Relaxed point defects in SrMgPt (Pnma)

Each is one defect in a periodic cell, named by the atoms that it adds and removes. Nearby atoms may have rearranged, and its site needn't be the most stable one. Unless it was free, the lattice is the bulk crystal's, which may come from another functional.

One interstitial H atom (HMg8Pt8Sr8), relaxed in r2SCAN with the lattice free:
25
Lattice="7.5714 4.4639 0.0243 -15.1427 0 -0.0486 -7.5438 -8.9278 8.5644" pbc="T T T"
Mg -4.84 3.351 0.488
Mg 2.749 3.351 0.539
Pt -2.143 3.351 0.897
Pt 5.43 3.351 1.013
Sr 0.228 1.076 1.545
Sr -7.343 1.163 1.52
H -8.289 -1.113 1.77
Sr -3.558 1.129 2.749
Sr 4.013 1.11 2.773
Pt -13.478 -1.113 3.262
Pt -5.86 -1.113 3.296
Mg -8.539 -1.113 3.836
Mg -1.03 -1.113 3.793
Mg -14.077 -3.342 4.782
Mg -6.505 -3.347 4.806
Pt -1.626 -3.353 5.287
Pt -9.198 -3.336 5.263
Sr -19.108 -5.576 5.758
Sr -11.544 -5.576 5.803
Sr -15.338 -5.576 7.03
Sr -7.75 -5.576 7.044
Pt -20.59 -7.785 7.517
Pt -13.019 -7.832 7.542
Mg -17.885 -7.806 7.988
Mg -10.314 -7.811 8.012
